Relaxed structures from a DFT study of the aqueous oxidation of the Si-Si bond of Si(OH)3-SiH3 (a cluster model of silicon) by H2O2; 2 further explicit waters, multistep oxidation

They can include metastable forms and fragments. Learned potentials proposed many of the starting structures.

The reactants' complex (12 H, 7 O and 2 Si atoms, singlet), relaxed in B3LYP-D4 in a continuum of water:
21
pbc="F F F"
O 0.224 0.596 1.792
Si 0.884 0.871 0.315
O 1.428 -0.493 -0.414
O -0.285 1.46 -0.72
Si 2.665 2.362 0.579
O -1.389 -2.678 -1.292
O -0.397 -2.541 -0.257
O -1.429 -0.295 -2.507
O -1.709 -1.365 1.817
H -0.499 -0.074 1.872
H 0.807 -1.261 -0.472
H -0.861 2.18 -0.418
H 2.172 3.65 1.135
H 3.308 2.628 -0.734
H 3.684 1.803 1.506
H -1.371 -1.785 -1.745
H -0.922 -2.205 0.517
H -0.865 -0.292 -3.295
H -1.029 0.376 -1.905
H -2.602 -1.054 1.595
H -1.814 -1.883 2.632

The products' complex (12 H, 7 O and 2 Si atoms, singlet), relaxed in B3LYP-D4 in a continuum of water:
21
pbc="F F F"
O -0.177 1.723 0.555
Si 0.534 0.663 -0.457
O -0.612 -0.116 -1.364
O 1.402 -0.5 0.272
Si 2.932 1.606 -2.258
O -2.239 -1.591 0.403
O 1.534 1.531 -1.39
O -2.256 0.711 1.951
O 0.067 -2.322 1.727
H -0.937 1.391 1.106
H -1.219 0.43 -1.888
H 0.94 -1.173 0.844
H 4.083 1.255 -1.393
H 3.08 2.991 -2.758
H 2.867 0.664 -3.401
H -0.834 -2.188 1.351
H -2.383 -0.152 1.494
H -2.966 -2.135 0.063
H -2.011 0.481 2.86
H -0.009 -2.075 2.661
H -1.798 -1.193 -0.379

An intermediate (12 H, 7 O and 2 Si atoms, singlet), relaxed in B3LYP-D4 in a continuum of water:
21
pbc="F F F"
O 1.201 -0.428 -0.852
Si 0.2 -0.8 0.543
O 0.27 0.822 1.13
O 1.414 -1.76 1.209
Si -1.522 -1.433 -0.963
O -1.018 -1.282 1.788
O -0.503 -1.259 3.176
O 0.703 1.595 -2.456
O 0.279 2.839 -0.348
H 2.151 -0.37 -0.662
H -0.281 0.982 1.912
H 1.187 -2.07 2.1
H -1.202 -2.769 -1.55
H -2.899 -1.543 -0.407
H -1.608 -0.49 -2.116
H 1.035 3.416 -0.138
H -0.917 -2.058 3.542
H -0.11 1.44 -2.964
H 0.443 2.41 -1.309
H 0.299 2.016 0.314
H 0.877 0.743 -1.948

An intermediate (12 H, 7 O and 2 Si atoms, singlet), relaxed in B3LYP-D4 in a continuum of water:
21
pbc="F F F"
O -0.302 -1.258 0.427
Si -0.679 0.378 0.331
O -0.085 0.261 -1.587
O 0.641 1.385 0.462
Si -2.736 1.11 -0.548
O -1.336 0.582 1.946
O -0.353 0.323 3.002
O 2.464 -0.128 -1.952
O 2.324 -2.035 -0.025
H -0.593 -1.68 1.251
H 0.917 0.165 -1.742
H 0.76 1.775 1.34
H -2.592 2.504 -1.051
H -3.849 1.093 0.436
H -3.136 0.259 -1.704
H -0.503 -0.447 -2.105
H -0.744 -0.447 3.451
H 3.002 0.63 -1.675
H 2.58 -0.811 -1.24
H 2.826 -1.862 0.786
H 1.393 -1.796 0.195
